Relaxed structures: F-43m GaAs(100) on Pm-3m KTaO3(100)

2 cells of GaAs(100) on 2 of KTaO3(100), with [001] along [011]; the film is strained by −0.3% and −0.3% in the plane and +0.3% along its normal. The learned potential PET-MAD placed the film on the substrate, for up to three pairs of terminations. DFT then relaxed up to 6 Å on each side of the interface, with the rest of the substrate held and the rest of the film rigid, and the same atoms of each slab alone.

The interface (16 As, 16 Ga, 10 K, 30 O and 10 Ta atoms), relaxed in r2SCAN+rVV10:
82
Lattice="3.982 3.982 0 -3.982 3.982 0 0 0 56" pbc="T T F"
K 3.977 3.984 6.55
O -1.988 5.972 6.693
Ta -1.99 5.973 8.473
O -0.054 1.966 8.611
O -2.013 3.926 8.614
O 2.012 4.031 8.617
O 0.053 5.991 8.617
Ta -1.99 1.99 8.888
K -3.981 3.98 10.71
K 0 3.981 10.686
O 1.992 5.971 10.733
O -1.991 5.971 10.781
Ta -1.991 1.991 12.742
O 0 1.991 12.742
Ta 1.991 1.991 12.742
O -1.991 3.982 12.742
O 1.991 3.982 12.742
O 0 5.973 12.742
K 0 0 14.733
O -1.991 1.991 14.733
O 1.991 1.991 14.733
K 0 3.982 14.733
Ta -1.991 1.991 16.724
O 0 1.991 16.724
Ta 1.991 1.991 16.724
O -1.991 3.982 16.724
O 1.991 3.982 16.724
O 0 5.973 16.724
K 0 0 18.715
O -1.991 1.991 18.715
O 1.991 1.991 18.715
K 0 3.982 18.715
Ta -1.991 1.991 20.706
O 0 1.991 20.706
Ta 1.991 1.991 20.706
O -1.991 3.982 20.706
O 1.991 3.982 20.706
O 0 5.973 20.706
K 0 0 22.743
O -1.99 1.991 22.723
K 0 3.982 22.718
O -1.99 5.973 22.71
Ta 1.99 1.992 24.557
O 0.042 2.011 24.782
O 1.977 3.942 24.765
O -1.969 4.022 24.766
O -0.035 5.953 24.782
Ta 1.988 5.974 24.84
O -1.988 1.99 26.699
K 0.003 3.982 26.782
Ga -1.982 1.987 28.616
As 2.017 3.713 29.306
As -1.998 4.241 29.309
Ga -3.973 3.976 30.79
Ga 0.01 3.976 30.768
As -0.003 1.99 32.214
As 0.024 5.963 32.213
Ga -1.981 1.986 33.628
Ga -1.98 5.967 33.61
As -1.98 3.977 35.044
As 2.002 3.977 35.044
Ga -3.971 3.977 36.46
Ga 0.011 3.977 36.46
As 0.011 1.986 37.877
As 0.011 5.968 37.877
Ga -1.98 1.986 39.293
Ga -1.98 5.968 39.293
As -1.98 3.977 40.71
As 2.002 3.977 40.71
Ga -3.971 3.977 42.126
Ga 0.011 3.977 42.126
As 0.011 1.986 43.543
As 0.011 5.968 43.543
Ga -1.98 1.986 44.959
Ga -1.98 5.968 44.959
As -1.98 3.979 46.366
As 2.003 3.974 46.367
Ga -3.97 3.978 47.817
Ga 0.011 3.977 47.817
As -0.282 1.988 49.325
As 0.306 5.968 49.327
Ga -1.979 5.97 49.427

The strained slab of F-43m GaAs(100) alone (16 As and 16 Ga atoms), relaxed in r2SCAN+rVV10:
32
Lattice="3.982 3.982 0 -3.982 3.982 0 0 0 33.6" pbc="T T F"
Ga -1.977 1.984 6.618
As 2.005 3.683 6.762
As -1.977 4.266 6.761
Ga -3.968 3.976 8.282
Ga 0.014 3.976 8.281
As 0.011 1.985 9.721
As 0.016 5.967 9.721
Ga -1.977 1.987 11.135
Ga -1.977 5.969 11.132
As -1.978 3.978 12.549
As 2.004 3.978 12.549
Ga -3.969 3.978 13.965
Ga 0.013 3.978 13.965
As 0.013 1.987 15.382
As 0.013 5.969 15.382
Ga -1.978 1.987 16.798
Ga -1.978 5.969 16.798
As -1.978 3.978 18.215
As 2.004 3.978 18.215
Ga -3.969 3.978 19.631
Ga 0.013 3.978 19.631
As 0.013 1.987 21.047
As 0.013 5.969 21.047
Ga -1.978 1.987 22.464
Ga -1.978 5.969 22.464
As -1.978 3.981 23.871
As 2.004 3.975 23.872
Ga -3.968 3.98 25.322
Ga 0.012 3.978 25.321
As -0.28 1.99 26.83
As 0.308 5.969 26.832
Ga -1.977 5.971 26.932

The interface (16 As, 16 Ga, 10 K, 30 O and 10 Ta atoms), relaxed in r2SCAN+rVV10:
82
Lattice="3.982 3.982 0 -3.982 3.982 0 0 0 57.6" pbc="T T F"
K 3.977 3.984 6.995
O -1.988 5.972 7.138
Ta -1.99 5.973 8.918
O -0.054 1.966 9.056
O -2.013 3.926 9.059
O 2.012 4.031 9.062
O 0.053 5.991 9.062
Ta -1.99 1.99 9.333
K 0 3.981 11.132
K -3.981 3.98 11.155
O -1.991 5.971 11.226
O 1.992 5.971 11.178
Ta -1.991 1.991 13.187
O 0 1.991 13.187
Ta 1.991 1.991 13.187
O -1.991 3.982 13.187
O 1.991 3.982 13.187
O 0 5.973 13.187
K 0 0 15.178
O -1.991 1.991 15.178
O 1.991 1.991 15.178
K 0 3.982 15.178
Ta -1.991 1.991 17.169
O 0 1.991 17.169
Ta 1.991 1.991 17.169
O -1.991 3.982 17.169
O 1.991 3.982 17.169
O 0 5.973 17.169
K 0 0 19.16
O -1.991 1.991 19.16
O 1.991 1.991 19.16
K 0 3.982 19.16
Ta -1.991 1.991 21.151
O 0 1.991 21.151
Ta 1.991 1.991 21.151
O -1.991 3.982 21.151
O 1.991 3.982 21.151
O 0 5.973 21.151
O -1.962 2.013 23.143
O 1.979 1.987 23.142
K -0.018 3.956 23.136
K 3.963 3.965 23.166
O 1.939 3.979 25.082
Ta -2.044 5.895 25.061
O -0.001 5.956 25.05
O 0.028 1.975 25.221
O -1.958 4.002 25.161
Ta 1.903 5.883 25.197
K -0.177 3.777 27.081
O 1.871 6.013 27.155
As 2.674 2.741 27.654
Ga 0.794 6.206 28.649
Ga 1.376 2.106 29.453
As -3.038 3.984 30.448
As 0.848 4.262 30.403
Ga 2.872 4.139 31.817
Ga -1.063 4.141 31.907
As -1.07 2.126 33.276
As -1.103 6.149 33.286
Ga 0.904 2.14 34.695
Ga 0.904 6.122 34.695
As -3.078 4.131 36.111
As 0.904 4.131 36.111
Ga -1.087 4.131 37.528
Ga 2.895 4.131 37.528
As -1.087 2.14 38.944
As -1.087 6.122 38.944
Ga 0.904 2.14 40.361
Ga 0.904 6.122 40.361
As -3.078 4.131 41.777
As 0.904 4.131 41.777
Ga -1.087 4.131 43.194
Ga 2.895 4.131 43.194
As -1.087 2.14 44.61
As -1.087 6.122 44.61
Ga 0.925 2.143 46.027
Ga 0.883 6.125 46.031
As -3.084 4.136 47.468
As 0.9 4.131 47.465
Ga -1.091 3.638 48.793
Ga 2.889 4.625 48.799
As -1.124 2.145 50.584

The strained slab of F-43m GaAs(100) alone (16 As and 16 Ga atoms), relaxed in r2SCAN+rVV10:
32
Lattice="3.982 3.982 0 -3.982 3.982 0 0 0 38.4" pbc="T T F"
As -1.089 6.085 7.556
Ga 1.413 2.15 9.344
Ga 0.388 6.132 9.346
As -3.086 4.141 10.686
As 0.906 4.141 10.686
Ga -1.09 4.12 12.12
Ga 2.892 4.158 12.129
As -1.091 2.15 13.549
As -1.091 6.128 13.532
Ga 0.9 2.151 14.953
Ga 0.9 6.133 14.953
As -3.082 4.142 16.37
As 0.9 4.142 16.37
Ga -1.091 4.142 17.786
Ga 2.891 4.142 17.786
As -1.091 2.151 19.203
As -1.091 6.133 19.203
Ga 0.9 2.151 20.619
Ga 0.9 6.133 20.619
As -3.082 4.142 22.036
As 0.9 4.142 22.036
Ga -1.091 4.142 23.452
Ga 2.891 4.142 23.452
As -1.091 2.151 24.869
As -1.091 6.133 24.869
Ga 0.921 2.154 26.285
Ga 0.879 6.136 26.29
As -3.088 4.147 27.726
As 0.897 4.143 27.724
Ga -1.095 3.649 29.052
Ga 2.885 4.636 29.058
As -1.128 2.156 30.843
